Relaxed structures from a DFT study of interstitial Si at the Si core of the basal 90° Shockley partial in SiC (P63mc)

They can include metastable forms and reference structures, such as a clean host or a free molecule. Learned potentials proposed many of the starting structures, and made any amorphous part.

The defect in the dipole's cell (C448Si449, charge +1, net moment 1 μB), relaxed in r2SCAN:
897
Lattice="19.5527 -20.1928 -1.5565 17.7566 20.1928 1.5522 0 0 12.3107" pbc="T T T"
Si 8.977 -2.385 -0.184
C 8.893 -5.501 -0.062
C 17.585 -17.967 -0.003
Si 19.377 -17.341 -0.001
C 19.455 -15.449 -0.005
Si 15.94 -14.795 -0.003
Si 21.245 -14.823 -0.007
C 15.969 -12.906 -0.007
C 21.283 -12.921 -0.011
Si 14.205 -12.275 -0.008
Si 19.513 -12.287 -0.009
Si 24.853 -12.313 -0.019
C 14.205 -10.403 -0.011
C 19.522 -10.395 -0.01
C 24.867 -10.4 -0.014
Si 12.43 -9.789 -0.014
Si 17.744 -9.765 -0.01
Si 23.085 -9.757 -0.012
Si 28.436 -9.773 -0.016
C 12.414 -7.917 -0.019
C 17.723 -7.873 -0.01
C 23.08 -7.843 -0.011
C 28.449 -7.844 -0.01
Si 8.885 -7.349 -0.035
Si 14.173 -7.283 -0.012
Si 19.492 -7.24 -0.01
Si 24.863 -7.204 -0.012
Si 30.249 -7.238 -0.008
C 14.133 -5.406 -0.009
C 19.44 -5.349 -0.009
C 24.839 -5.287 -0.01
C 30.289 -5.332 -0.003
Si 10.648 -4.886 -0.019
Si 5.414 -4.809 -0.02
Si 15.876 -4.749 -0.007
Si 21.205 -4.704 -0.011
Si 32.108 -4.716 -0.003
Si 26.63 -4.636 0.028
C 10.656 -3.056 -0.009
C 5.497 -2.924 -0.017
C 15.774 -2.858 0
C 21.086 -2.807 -0.013
C 32.207 -2.812 0.002
Si 13.988 -2.254 0.003
Si 3.798 -2.237 0.014
Si 19.26 -2.196 -0.006
Si 30.435 -2.159 -0.002
Si 24.672 -2.1 -0.009
C 13.781 -0.368 0.027
C 19.035 -0.311 0.002
C 30.74 -0.255 0.022
C 36.02 -0.307 0.007
C 26.598 -2.681 0.07
C 4.061 -0.344 0.076
Si 5.937 0.244 0.126
Si 11.988 0.228 0.071
Si 27.218 0.606 0.766
Si 9.405 0.203 1.202
C 8.076 -3.026 1.364
Si 25.038 0.558 1.436
C 8.965 2.094 1.414
C 20.238 -17.979 1.541
C 22.12 -15.465 1.533
C 16.808 -15.432 1.535
Si 23.921 -14.851 1.524
Si 18.587 -14.807 1.533
C 13.324 -12.882 1.532
C 18.624 -12.911 1.53
C 23.953 -12.939 1.522
Si 16.858 -12.28 1.53
Si 22.179 -12.295 1.527
C 11.549 -10.407 1.527
C 16.861 -10.398 1.528
C 22.192 -10.394 1.527
C 27.541 -10.414 1.522
Si 9.773 -9.8 1.522
Si 15.085 -9.776 1.528
Si 20.41 -9.761 1.529
Si 25.762 -9.759 1.524
C 9.767 -7.938 1.511
C 15.065 -7.894 1.526
C 20.395 -7.859 1.529
C 25.767 -7.833 1.528
Si 11.532 -7.323 1.526
Si 16.826 -7.257 1.529
Si 22.172 -7.224 1.528
Si 27.556 -7.199 1.532
C 6.261 -5.452 1.517
C 11.512 -5.463 1.529
C 16.775 -5.371 1.531
C 22.127 -5.325 1.528
C 27.568 -5.274 1.543
Si 8.034 -4.874 1.458
Si 13.244 -4.787 1.529
Si 18.529 -4.726 1.531
Si 23.9 -4.671 1.526
Si 29.401 -4.674 1.534
C 2.898 -2.87 1.545
C 13.169 -2.897 1.541
C 18.413 -2.832 1.533
C 23.793 -2.768 1.519
C 29.48 -2.769 1.541
Si 6.378 -2.356 1.528
Si 11.397 -2.311 1.526
Si 16.607 -2.217 1.541
Si 21.942 -2.171 1.525
Si 33.148 -2.185 1.547
C 21.683 -0.287 1.526
C 33.401 -0.29 1.544
Si 19.878 0.333 1.537
Si 35.19 0.333 1.548
C 14.374 2.177 1.55
C 19.709 2.225 1.54
C 24.886 2.412 1.546
Si 5.184 2.797 1.547
Si 10.749 2.755 1.516
Si 16.142 2.822 1.545
Si 21.446 2.877 1.537
C 5.248 4.697 1.538
C 10.685 4.657 1.531
C 16.06 4.712 1.541
C 21.383 4.76 1.542
Si 7.056 5.305 1.51
Si 12.465 5.312 1.539
Si 17.827 5.359 1.541
Si 23.13 5.425 1.548
C 7.077 7.227 1.527
C 12.443 7.222 1.54
C 17.794 7.253 1.542
C 23.111 7.298 1.546
C 28.423 7.326 1.545
Si 10.654 7.846 1.538
Si 16.009 7.868 1.542
Si 21.334 7.898 1.543
Si 26.647 7.924 1.545
C 10.66 9.764 1.543
C 16.008 9.762 1.544
C 21.327 9.773 1.542
C 26.643 9.782 1.537
Si 14.231 10.395 1.545
Si 19.556 10.4 1.543
Si 24.867 10.392 1.539
C 14.258 12.301 1.549
C 19.575 12.29 1.546
C 24.868 12.256 1.535
Si 16.047 12.925 1.549
Si 21.35 12.903 1.543
C 21.395 14.783 1.545
Si 27.69 -2.094 1.626
C 11.154 -0.422 1.592
C 1.354 -0.317 1.558
C 16.383 -0.332 1.56
Si 3.16 0.303 1.573
Si 14.562 0.284 1.584
Si 29.978 0.386 1.601
C 3.356 2.195 1.556
C 30.087 2.283 1.575
Si 31.865 2.893 1.559
Si 26.634 3.037 1.617
C 31.919 4.777 1.552
C 26.65 4.875 1.582
Si 28.421 5.467 1.554
C 16.106 14.819 1.553
Si 17.902 15.448 1.553
C 18.017 17.345 1.561
Si 16.272 17.99 1.562
C 6.749 -0.521 1.761
C 28.238 -0.267 1.974
C 8.279 -0.526 2.474
Si 8.812 -2.356 2.907
Si 8.885 -7.335 3.046
C 8.882 -5.477 3.021
Si 10.621 -4.83 3.05
Si 24.679 -2.116 3.039
C 24.372 -0.229 3.006
Si 22.525 0.369 3.049
Si 7.941 2.717 2.973
C 7.953 4.64 3.027
C 17.584 -17.965 3.077
Si 19.375 -17.34 3.078
C 19.454 -15.447 3.073
Si 15.954 -14.778 3.074
Si 21.243 -14.822 3.07
C 15.977 -12.896 3.071
C 21.282 -12.919 3.067
Si 14.209 -12.275 3.072
Si 19.512 -12.287 3.069
Si 24.855 -12.314 3.059
C 14.207 -10.404 3.069
C 19.521 -10.395 3.068
C 24.868 -10.4 3.063
Si 12.433 -9.792 3.066
Si 17.743 -9.766 3.069
Si 23.086 -9.757 3.066
Si 28.436 -9.769 3.063
C 12.42 -7.926 3.06
C 17.722 -7.874 3.068
C 23.08 -7.844 3.067
C 28.449 -7.838 3.071
Si 14.175 -7.284 3.064
Si 19.492 -7.241 3.068
Si 24.862 -7.202 3.066
Si 30.244 -7.218 3.077
C 14.135 -5.407 3.064
C 19.44 -5.35 3.069
C 24.836 -5.287 3.065
C 30.275 -5.295 3.087
Si 5.415 -4.814 3.067
Si 15.875 -4.747 3.07
Si 21.204 -4.706 3.067
Si 32.103 -4.705 3.08
Si 26.627 -4.63 3.069
C 5.502 -2.938 3.075
C 10.578 -2.937 3.057
C 15.77 -2.855 3.076
C 21.087 -2.811 3.066
C 32.2 -2.807 3.091
C 26.573 -2.695 3.069
Si 3.793 -2.246 3.085
Si 13.978 -2.249 3.085
Si 19.263 -2.198 3.071
Si 30.434 -2.112 3.091
C 13.692 -0.368 3.139
C 3.977 -0.348 3.116
C 19.044 -0.313 3.072
C 36.027 -0.305 3.093
C 30.853 -0.243 3.088
Si 5.77 0.241 3.15
Si 0.522 0.321 3.104
Si 17.237 0.312 3.085
Si 32.599 0.361 3.089
C 6.069 2.131 3.07
C 11.657 2.118 3.086
C 17.059 2.205 3.081
C 22.334 2.256 3.078
C 32.72 2.255 3.092
Si 2.492 2.832 3.098
Si 13.445 2.781 3.089
Si 18.809 2.848 3.076
Si 34.496 2.872 3.088
Si 24.041 2.954 3.094
Si 29.283 3.007 3.105
C 13.372 4.679 3.08
C 18.73 4.734 3.078
C 24.014 4.82 3.096
C 29.296 4.855 3.089
Si 9.757 5.275 3.065
Si 15.15 5.334 3.081
Si 20.486 5.383 3.079
Si 31.071 5.44 3.089
Si 25.763 5.475 3.105
C 9.757 7.203 3.075
C 15.12 7.237 3.081
C 20.456 7.27 3.08
C 25.76 7.332 3.09
Si 7.978 7.857 3.07
Si 13.332 7.854 3.082
Si 18.677 7.883 3.08
Si 23.984 7.922 3.083
Si 29.309 7.925 3.084
C 13.335 9.759 3.084
C 18.672 9.768 3.082
C 23.981 9.783 3.079
Si 11.558 10.405 3.085
Si 16.899 10.398 3.083
Si 22.208 10.4 3.081
C 11.579 12.325 3.092
C 16.924 12.295 3.086
C 22.219 12.277 3.081
Si 13.377 12.938 3.09
Si 18.704 12.919 3.086
Si 23.992 12.875 3.074
C 13.429 14.838 3.095
C 18.761 14.808 3.09
Si 20.546 15.43 3.087
Si 15.239 15.459 3.095
C 15.351 17.357 3.101
Si 18.923 17.979 3.101
Si 11.816 0.218 3.187
C 27.527 2.38 3.157
Si 27.916 0.584 3.572
Si 8.341 0.213 4.295
C 8.062 -3.005 4.497
C 8.794 2.081 4.505
C 20.234 -17.978 4.617
Si 22.041 -17.359 4.617
C 22.119 -15.464 4.608
C 16.806 -15.435 4.614
Si 18.586 -14.808 4.613
Si 23.92 -14.85 4.599
C 13.32 -12.889 4.61
C 18.623 -12.913 4.609
C 23.953 -12.939 4.598
Si 16.857 -12.28 4.611
Si 22.179 -12.295 4.604
C 11.549 -10.408 4.605
C 16.86 -10.398 4.609
C 22.192 -10.394 4.605
C 27.54 -10.415 4.598
Si 9.774 -9.801 4.599
Si 15.085 -9.775 4.608
Si 20.411 -9.76 4.607
Si 25.762 -9.758 4.602
C 9.768 -7.941 4.585
C 15.064 -7.892 4.606
C 20.396 -7.858 4.607
C 25.765 -7.832 4.605
Si 11.531 -7.321 4.59
Si 16.826 -7.257 4.607
Si 22.173 -7.223 4.606
Si 27.551 -7.19 4.608
C 6.261 -5.458 4.599
C 11.51 -5.458 4.583
C 16.774 -5.372 4.609
C 22.131 -5.322 4.606
C 27.545 -5.252 4.617
Si 8.025 -4.865 4.557
Si 13.25 -4.798 4.604
Si 18.527 -4.727 4.608
Si 23.908 -4.668 4.605
Si 29.351 -4.615 4.611
C 2.901 -2.864 4.626
C 13.183 -2.919 4.613
C 18.41 -2.834 4.608
C 23.815 -2.755 4.6
C 29.349 -2.626 4.616
Si 11.416 -2.364 4.627
Si 6.382 -2.297 4.611
Si 16.608 -2.218 4.614
Si 21.948 -2.171 4.602
Si 33.153 -2.18 4.62
C 16.393 -0.332 4.619
C 21.695 -0.288 4.587
C 33.399 -0.288 4.632
Si 14.586 0.286 4.638
Si 19.878 0.333 4.604
Si 35.187 0.335 4.633
Si 25.079 0.415 4.586
Si 30.021 0.549 4.554
C 3.37 2.189 4.641
C 14.389 2.179 4.622
C 19.704 2.224 4.614
C 24.937 2.309 4.621
C 30.155 2.405 4.637
Si 10.679 2.682 4.599
Si 5.204 2.782 4.631
Si 16.149 2.825 4.618
Si 21.439 2.876 4.612
Si 31.908 2.944 4.632
Si 26.642 3.01 4.649
C 10.652 4.616 4.611
C 5.255 4.687 4.618
C 16.064 4.714 4.618
C 21.379 4.761 4.617
C 31.943 4.813 4.627
C 26.647 4.859 4.641
Si 7.063 5.292 4.589
Si 12.448 5.292 4.616
Si 17.829 5.36 4.617
Si 23.12 5.437 4.619
Si 28.418 5.461 4.632
C 7.079 7.219 4.604
C 12.434 7.211 4.618
C 17.795 7.254 4.619
C 23.105 7.307 4.62
C 28.42 7.324 4.625
Si 10.651 7.847 4.615
Si 16.01 7.869 4.619
Si 21.33 7.902 4.619
Si 26.646 7.933 4.623
C 10.659 9.764 4.62
C 16.009 9.763 4.622
C 21.325 9.776 4.619
C 26.643 9.787 4.615
Si 14.233 10.397 4.622
Si 19.555 10.401 4.621
Si 24.867 10.397 4.616
C 14.26 12.303 4.626
C 19.574 12.29 4.624
C 24.869 12.263 4.612
Si 16.048 12.925 4.626
Si 21.349 12.903 4.621
C 16.108 14.82 4.631
C 21.394 14.782 4.624
Si 17.904 15.449 4.631
C 18.02 17.347 4.639
Si 16.275 17.991 4.641
Si 27.382 -2.084 4.657
C 6.597 -0.402 4.691
C 1.37 -0.317 4.653
Si 3.188 0.299 4.675
C 11.023 -0.535 4.836
C 26.824 -0.246 4.776
C 9.483 -0.555 5.514
Si 8.977 -2.385 5.972
Si 21.244 -14.824 6.149
C 15.967 -12.908 6.148
C 21.283 -12.921 6.145
Si 14.204 -12.277 6.149
Si 19.512 -12.288 6.147
Si 24.853 -12.313 6.136
C 14.204 -10.404 6.146
C 19.522 -10.396 6.146
C 24.866 -10.4 6.14
Si 12.43 -9.789 6.144
Si 17.743 -9.766 6.147
Si 23.085 -9.757 6.144
Si 28.437 -9.773 6.137
C 12.413 -7.917 6.138
C 17.723 -7.873 6.146
C 23.079 -7.845 6.145
C 28.45 -7.844 6.14
Si 8.885 -7.349 6.121
Si 14.173 -7.283 6.145
Si 19.492 -7.241 6.146
Si 24.861 -7.205 6.145
Si 30.244 -7.221 6.136
C 8.893 -5.502 6.094
C 14.133 -5.406 6.147
C 19.439 -5.35 6.146
C 24.834 -5.29 6.148
C 30.275 -5.299 6.132
Si 10.648 -4.886 6.137
Si 5.414 -4.809 6.136
Si 15.876 -4.749 6.148
Si 21.202 -4.706 6.144
Si 32.099 -4.702 6.145
C 10.656 -3.056 6.147
C 5.497 -2.924 6.14
C 21.083 -2.81 6.139
C 32.186 -2.796 6.145
Si 19.258 -2.197 6.145
Si 30.409 -2.115 6.136
C 19.027 -0.312 6.14
C 24.27 -0.233 6.128
C 30.721 -0.225 6.121
Si 22.477 0.367 6.138
Si 32.542 0.365 6.146
C 11.684 2.119 6.142
C 22.324 2.26 6.147
Si 7.952 2.721 6.092
Si 24.031 2.964 6.137
C 7.956 4.643 6.127
C 24.01 4.827 6.148
Si 9.757 5.278 6.145
Si 7.977 7.857 6.146
C 17.58 -17.968 6.156
Si 19.374 -17.343 6.156
C 19.454 -15.45 6.152
Si 15.938 -14.797 6.151
Si 26.625 -4.641 6.173
C 15.774 -2.858 6.155
C 26.571 -2.706 6.224
Si 13.988 -2.254 6.158
Si 3.798 -2.236 6.171
Si 24.652 -2.115 6.171
C 13.78 -0.367 6.181
C 4.062 -0.344 6.233
C 36.022 -0.306 6.17
Si 11.987 0.228 6.226
Si 0.51 0.323 6.18
Si 17.221 0.312 6.159
C 6.1 2.14 6.187
C 17.053 2.205 6.159
C 32.711 2.254 6.168
C 27.491 2.383 6.192
Si 13.458 2.793 6.152
Si 18.804 2.847 6.154
Si 34.492 2.869 6.169
Si 29.272 2.965 6.174
C 13.377 4.686 6.155
C 18.729 4.734 6.156
C 29.285 4.828 6.172
Si 15.153 5.337 6.155
Si 20.484 5.384 6.155
Si 31.063 5.429 6.165
Si 25.758 5.482 6.162
C 9.758 7.205 6.152
C 15.121 7.238 6.157
C 20.456 7.271 6.158
C 25.759 7.336 6.16
Si 13.332 7.854 6.156
Si 18.676 7.883 6.159
Si 23.983 7.924 6.158
Si 29.309 7.926 6.162
C 13.336 9.759 6.158
C 18.671 9.768 6.16
C 23.98 9.784 6.156
Si 11.558 10.404 6.158
Si 16.899 10.398 6.161
Si 22.208 10.4 6.158
C 11.582 12.323 6.162
C 16.924 12.296 6.164
C 22.218 12.277 6.159
Si 13.378 12.939 6.165
Si 18.704 12.92 6.164
Si 23.993 12.872 6.154
C 13.431 14.84 6.17
C 18.762 14.809 6.168
Si 20.547 15.432 6.166
Si 15.24 15.46 6.17
C 15.354 17.358 6.177
Si 18.926 17.98 6.182
Si 5.937 0.244 6.282
Si 27.255 0.561 6.365
Si 9.405 0.204 7.358
C 8.076 -3.026 7.52
Si 8.033 -4.874 7.614
Si 24.991 0.582 7.647
C 8.966 2.094 7.57
C 20.234 -17.981 7.697
C 22.119 -15.466 7.689
C 16.8 -15.438 7.69
Si 23.92 -14.852 7.68
Si 18.583 -14.81 7.689
C 13.319 -12.893 7.688
C 18.621 -12.914 7.686
C 23.953 -12.94 7.678
Si 16.855 -12.284 7.686
Si 22.179 -12.296 7.683
C 11.549 -10.411 7.684
C 16.86 -10.4 7.685
C 22.192 -10.395 7.683
C 27.541 -10.415 7.676
Si 9.773 -9.803 7.679
Si 15.085 -9.778 7.685
Si 20.41 -9.762 7.685
Si 25.762 -9.761 7.679
C 9.767 -7.94 7.667
C 15.065 -7.895 7.682
C 20.394 -7.861 7.685
C 25.767 -7.838 7.682
Si 11.532 -7.324 7.682
Si 16.826 -7.257 7.685
Si 22.17 -7.225 7.684
Si 27.558 -7.21 7.682
C 6.261 -5.453 7.673
C 11.512 -5.464 7.685
C 16.775 -5.371 7.687
C 22.123 -5.327 7.684
C 27.572 -5.293 7.685
Si 13.244 -4.787 7.685
Si 18.528 -4.725 7.686
Si 23.897 -4.675 7.684
Si 29.402 -4.685 7.687
C 2.898 -2.87 7.701
C 13.169 -2.897 7.697
C 18.412 -2.831 7.687
C 23.779 -2.775 7.687
C 29.479 -2.778 7.692
Si 6.378 -2.356 7.684
Si 11.398 -2.311 7.682
Si 16.607 -2.216 7.695
Si 21.927 -2.168 7.681
Si 33.14 -2.186 7.69
Si 27.681 -2.14 7.706
C 11.154 -0.422 7.748
C 1.354 -0.317 7.717
C 16.382 -0.331 7.711
C 21.629 -0.288 7.656
C 28.232 -0.275 7.659
C 33.365 -0.289 7.691
Si 3.16 0.303 7.73
Si 14.562 0.284 7.737
Si 19.85 0.333 7.677
Si 35.173 0.333 7.702
Si 29.965 0.394 7.686
C 3.356 2.195 7.712
C 14.373 2.177 7.704
C 19.7 2.227 7.689
C 30.082 2.279 7.707
C 24.874 2.433 7.692
Si 5.184 2.796 7.703
Si 10.749 2.755 7.671
Si 16.141 2.822 7.699
Si 21.435 2.882 7.687
Si 31.862 2.892 7.704
Si 26.615 3.076 7.697
C 5.248 4.697 7.693
C 10.685 4.657 7.686
C 16.06 4.712 7.696
C 21.38 4.764 7.693
C 31.916 4.775 7.704
C 26.643 4.898 7.702
Si 7.056 5.305 7.665
Si 12.466 5.312 7.694
Si 17.827 5.359 7.695
Si 23.126 5.429 7.696
Si 28.42 5.468 7.706
C 7.077 7.227 7.682
C 12.443 7.221 7.696
C 17.794 7.253 7.697
C 23.11 7.301 7.697
C 28.423 7.327 7.701
Si 10.654 7.846 7.692
Si 16.009 7.869 7.698
Si 21.333 7.899 7.697
Si 26.646 7.925 7.703
C 10.66 9.762 7.695
C 16.008 9.762 7.699
C 21.326 9.774 7.697
C 26.643 9.782 7.694
Si 14.232 10.395 7.699
Si 19.556 10.401 7.699
Si 24.866 10.392 7.695
C 14.259 12.302 7.702
C 19.575 12.29 7.702
C 24.868 12.256 7.691
Si 16.048 12.925 7.704
Si 21.35 12.903 7.699
C 16.108 14.819 7.708
C 21.395 14.784 7.701
Si 17.903 15.448 7.708
C 18.018 17.345 7.717
Si 16.273 17.991 7.716
C 6.749 -0.521 7.917
C 8.28 -0.526 8.63
Si 27.207 0.637 8.842
Si 8.812 -2.356 9.063
C 24.185 -0.223 9.136
Si 7.941 2.717 9.129
C 17.573 -17.969 9.232
Si 19.369 -17.342 9.232
C 19.45 -15.45 9.228
Si 15.943 -14.789 9.229
Si 21.241 -14.823 9.225
C 15.971 -12.904 9.226
C 21.281 -12.921 9.222
Si 14.205 -12.281 9.227
Si 19.511 -12.288 9.225
Si 24.855 -12.315 9.214
C 14.206 -10.408 9.224
C 19.521 -10.396 9.224
C 24.868 -10.402 9.218
Si 12.433 -9.794 9.221
Si 17.743 -9.767 9.224
Si 23.086 -9.759 9.221
Si 28.436 -9.774 9.218
C 12.42 -7.927 9.216
C 17.722 -7.874 9.224
C 23.079 -7.846 9.222
C 28.45 -7.846 9.225
Si 8.885 -7.337 9.201
Si 14.175 -7.284 9.219
Si 19.491 -7.241 9.224
Si 24.861 -7.208 9.221
Si 30.25 -7.241 9.222
C 8.882 -5.478 9.176
C 14.136 -5.407 9.22
C 19.439 -5.349 9.225
C 24.838 -5.295 9.219
C 30.29 -5.338 9.223
Si 5.414 -4.815 9.222
Si 10.621 -4.83 9.205
Si 15.876 -4.746 9.226
Si 21.202 -4.705 9.223
Si 26.633 -4.661 9.204
Si 32.109 -4.719 9.229
C 5.502 -2.938 9.231
C 10.578 -2.937 9.212
C 15.771 -2.853 9.232
C 21.081 -2.809 9.223
C 32.209 -2.816 9.235
C 26.607 -2.729 9.193
Si 3.793 -2.246 9.24
Si 13.979 -2.248 9.24
Si 19.258 -2.195 9.227
Si 30.441 -2.163 9.236
Si 24.666 -2.091 9.203
C 19.031 -0.31 9.226
C 30.762 -0.262 9.226
C 36.013 -0.306 9.246
Si 17.231 0.313 9.24
Si 22.429 0.369 9.185
Si 32.556 0.352 9.235
C 6.069 2.131 9.226
C 11.658 2.118 9.242
C 17.056 2.206 9.236
C 32.697 2.245 9.246
C 22.31 2.264 9.226
C 27.482 2.412 9.205
Si 13.446 2.78 9.245
Si 18.806 2.849 9.231
Si 34.483 2.866 9.244
Si 24.016 2.975 9.24
Si 29.256 2.963 9.231
C 7.953 4.64 9.182
C 13.373 4.679 9.235
C 18.73 4.735 9.234
C 24.007 4.832 9.245
C 29.285 4.823 9.241
Si 9.757 5.275 9.22
Si 15.151 5.334 9.237
Si 20.486 5.384 9.234
Si 31.059 5.425 9.243
C 9.757 7.203 9.23
C 15.12 7.236 9.237
C 20.457 7.27 9.236
C 25.764 7.318 9.247
Si 7.978 7.856 9.224
Si 13.332 7.854 9.237
Si 18.677 7.882 9.236
Si 23.986 7.915 9.239
Si 29.307 7.92 9.242
C 13.335 9.759 9.238
C 18.672 9.768 9.237
C 23.982 9.778 9.234
Si 11.558 10.403 9.233
Si 16.899 10.398 9.238
Si 22.21 10.398 9.236
C 11.58 12.323 9.233
C 16.923 12.295 9.242
C 22.219 12.275 9.237
Si 13.376 12.938 9.238
Si 18.704 12.919 9.241
Si 23.993 12.873 9.23
C 13.428 14.839 9.24
C 18.761 14.808 9.245
Si 20.546 15.429 9.243
Si 15.237 15.46 9.245
C 15.346 17.36 9.25
C 13.694 -0.367 9.295
C 3.978 -0.349 9.271
Si 5.77 0.241 9.305
Si 11.817 0.218 9.343
Si 0.515 0.32 9.259
Si 2.491 2.831 9.254
Si 25.767 5.456 9.26
Si 18.923 17.979 9.256
C 26.539 -0.136 10.251
Si 8.342 0.213 10.451
C 9.768 -7.943 10.739
Si 11.531 -7.321 10.745
C 11.51 -5.458 10.738
Si 8.025 -4.865 10.712
C 8.062 -3.006 10.652
C 21.653 -0.285 10.749
Si 24.928 0.473 10.687
C 8.795 2.081 10.66
Si 7.063 5.291 10.744
C 20.233 -17.979 10.769
Si 22.041 -17.359 10.771
C 22.119 -15.464 10.762
C 16.801 -15.438 10.768
Si 23.919 -14.85 10.754
Si 18.583 -14.81 10.768
C 13.319 -12.894 10.767
C 18.621 -12.914 10.764
C 23.953 -12.939 10.753
Si 16.855 -12.283 10.765
Si 22.179 -12.296 10.759
C 11.549 -10.412 10.759
C 16.86 -10.4 10.763
C 22.192 -10.394 10.76
C 27.54 -10.417 10.754
Si 9.774 -9.804 10.753
Si 15.085 -9.776 10.761
Si 20.411 -9.76 10.762
Si 25.762 -9.761 10.757
C 15.064 -7.892 10.76
C 20.397 -7.858 10.762
C 25.766 -7.836 10.76
Si 16.826 -7.256 10.762
Si 22.174 -7.221 10.761
Si 27.552 -7.2 10.765
C 6.261 -5.459 10.754
C 16.774 -5.371 10.764
C 22.133 -5.319 10.761
C 27.557 -5.26 10.772
Si 13.25 -4.798 10.759
Si 18.528 -4.725 10.764
Si 23.912 -4.666 10.757
Si 29.403 -4.699 10.764
C 2.9 -2.864 10.78
C 13.184 -2.919 10.768
C 18.411 -2.832 10.767
C 23.817 -2.755 10.754
C 29.465 -2.792 10.763
Si 11.417 -2.364 10.782
Si 6.382 -2.297 10.766
Si 27.547 -2.317 10.783
Si 16.608 -2.216 10.771
Si 21.943 -2.164 10.757
Si 33.149 -2.191 10.776
C 6.598 -0.402 10.846
C 1.368 -0.318 10.805
C 16.396 -0.331 10.779
C 33.366 -0.293 10.783
Si 3.187 0.298 10.828
Si 14.587 0.286 10.796
Si 19.859 0.333 10.766
Si 35.17 0.332 10.785
Si 30.067 0.505 10.758
C 3.37 2.189 10.795
C 14.39 2.179 10.778
C 19.698 2.226 10.771
C 24.888 2.343 10.77
C 30.099 2.355 10.787
Si 10.68 2.682 10.755
Si 5.204 2.782 10.786
Si 16.15 2.825 10.775
Si 21.433 2.88 10.769
Si 26.636 2.934 10.815
Si 31.875 2.923 10.785
C 10.652 4.616 10.766
C 5.255 4.687 10.773
C 16.065 4.714 10.774
C 21.379 4.763 10.774
C 26.654 4.809 10.796
C 31.926 4.793 10.783
Si 12.448 5.292 10.771
Si 17.831 5.36 10.774
Si 23.122 5.437 10.779
Si 28.416 5.436 10.788
C 7.08 7.219 10.76
C 12.435 7.21 10.773
C 17.796 7.253 10.775
C 23.106 7.305 10.778
C 28.42 7.307 10.78
Si 10.652 7.846 10.769
Si 16.011 7.869 10.775
Si 21.331 7.901 10.776
Si 26.649 7.92 10.781
C 10.661 9.763 10.773
C 16.008 9.763 10.777
C 21.326 9.774 10.775
C 26.644 9.777 10.771
Si 14.232 10.396 10.776
Si 19.555 10.401 10.777
Si 24.869 10.391 10.772
C 14.258 12.303 10.778
C 19.574 12.289 10.779
C 24.87 12.259 10.768
Si 16.047 12.926 10.78
Si 21.349 12.902 10.777
C 16.106 14.821 10.784
C 21.394 14.781 10.779
Si 17.902 15.449 10.785
C 18.016 17.348 10.793
Si 16.268 17.99 10.793
C 11.024 -0.535 10.991
Si 28.002 -0.163 11.2
C 9.484 -0.555 11.669
Si 7.952 2.722 12.247
C 24.254 -0.233 12.259
Si 0.509 0.322 12.331
Si 17.225 0.312 12.323
Si 22.471 0.365 12.285
Si 32.552 0.353 12.333
C 6.1 2.14 12.342
C 11.684 2.119 12.298
C 17.055 2.205 12.318
C 32.696 2.246 12.324
C 22.323 2.259 12.305
Si 13.458 2.792 12.308
Si 18.807 2.847 12.313
Si 34.484 2.865 12.324
Si 24.029 2.969 12.308
C 7.956 4.643 12.282
C 13.377 4.686 12.311
C 18.73 4.733 12.313
C 24.011 4.827 12.313
C 29.286 4.816 12.331
Si 9.757 5.278 12.3
Si 15.154 5.337 12.311
Si 20.486 5.383 12.314
Si 25.773 5.448 12.328
Si 31.059 5.423 12.324
C 9.758 7.205 12.307
C 15.122 7.237 12.313
C 20.457 7.269 12.315
C 25.766 7.313 12.318
Si 7.978 7.856 12.302
Si 13.333 7.853 12.311
Si 18.677 7.882 12.315
Si 23.989 7.913 12.316
Si 29.308 7.92 12.316
C 13.337 9.757 12.314
C 18.671 9.768 12.315
C 23.984 9.777 12.312
Si 11.56 10.399 12.314
Si 16.898 10.398 12.316
Si 22.21 10.397 12.314
C 11.583 12.314 12.318
C 16.922 12.296 12.319
C 22.22 12.274 12.314
Si 13.378 12.933 12.32
Si 18.704 12.919 12.319
Si 23.994 12.87 12.309
C 13.432 14.834 12.324
C 18.761 14.809 12.323
Si 20.546 15.432 12.321
Si 15.24 15.458 12.325
C 15.352 17.357 12.332
Si 18.924 17.979 12.336
C 27.485 2.382 12.419
Si 29.251 2.948 12.356
